Relaxed crystal structures

Ta4WGe3 (I4/mcm), relaxed in r2SCAN:
{"group": "I4/mcm", "cell": {"a": 10.052, "c": 5.112}, "sites": [["W", "4b", 0, 0.5, 0.25], ["Ta", "16k", 0.0748, 0.225, 0], ["Ge", "4a", 0, 0, 0.25], ["Ge", "8h", 0.1664, 0.6664, 0]]}

Hf4MoGe3 (I4/mcm), relaxed in r2SCAN:
{"group": "I4/mcm", "cell": {"a": 10.418, "c": 5.271}, "sites": [["Mo", "4b", 0, 0.5, 0.25], ["Hf", "16k", 0.0787, 0.22, 0], ["Ge", "4a", 0, 0, 0.25], ["Ge", "8h", 0.1576, 0.6576, 0]]}

Ti4WGe3 (I4/mcm), relaxed in r2SCAN:
{"group": "I4/mcm", "cell": {"a": 9.914, "c": 5.111}, "sites": [["W", "4b", 0, 0.5, 0.25], ["Ti", "16k", 0.0762, 0.2232, 0], ["Ge", "4a", 0, 0, 0.25], ["Ge", "8h", 0.1639, 0.6639, 0]]}

Zr4MoGe3 (I4/mcm), relaxed in r2SCAN:
{"group": "I4/mcm", "cell": {"a": 10.558, "c": 5.304}, "sites": [["Mo", "4b", 0, 0.5, 0.25], ["Zr", "16k", 0.08, 0.2201, 0], ["Ge", "4a", 0, 0, 0.25], ["Ge", "8h", 0.1548, 0.6548, 0]]}

Zr4MoGe3 (I4/mcm), relaxed in LDA:
{"group": "I4/mcm", "cell": {"a": 10.401, "c": 5.204}, "sites": [["Mo", "4b", 0, 0.5, 0.25], ["Zr", "16k", 0.0801, 0.2204, 0], ["Ge", "4a", 0, 0, 0.25], ["Ge", "8h", 0.155, 0.655, 0]]}

Zr4NbGe3 (I4/mcm), relaxed in r2SCAN:
{"group": "I4/mcm", "cell": {"a": 10.649, "c": 5.349}, "sites": [["Nb", "4b", 0, 0.5, 0.25], ["Zr", "16k", 0.0802, 0.2183, 0], ["Ge", "4a", 0, 0, 0.25], ["Ge", "8h", 0.1573, 0.6573, 0]]}

Zr4TiGe3 (I4/mcm), relaxed in r2SCAN:
{"group": "I4/mcm", "cell": {"a": 10.628, "c": 5.33}, "sites": [["Ti", "4b", 0, 0.5, 0.25], ["Zr", "16k", 0.082, 0.2174, 0], ["Ge", "4a", 0, 0, 0.25], ["Ge", "8h", 0.1544, 0.6544, 0]]}

HfZr4Ge3 (I4/mcm), relaxed in r2SCAN:
{"group": "I4/mcm", "cell": {"a": 10.713, "c": 5.432}, "sites": [["Hf", "4b", 0, 0.5, 0.25], ["Zr", "16k", 0.0805, 0.2162, 0], ["Ge", "4a", 0, 0, 0.25], ["Ge", "8h", 0.1599, 0.6599, 0]]}

ScNb4Ge3 (I4/mcm), relaxed in r2SCAN:
{"group": "I4/mcm", "cell": {"a": 10.297, "c": 5.11}, "sites": [["Sc", "4b", 0, 0.5, 0.25], ["Nb", "16k", 0.078, 0.218, 0], ["Ge", "4a", 0, 0, 0.25], ["Ge", "8h", 0.1645, 0.6645, 0]]}

Sc4NbGe3 (I4/mcm), relaxed in LDA:
{"group": "I4/mcm", "cell": {"a": 10.395, "c": 5.296}, "sites": [["Nb", "4b", 0, 0.5, 0.25], ["Sc", "16k", 0.0797, 0.2214, 0], ["Ge", "4a", 0, 0, 0.25], ["Ge", "8h", 0.1595, 0.6595, 0]]}
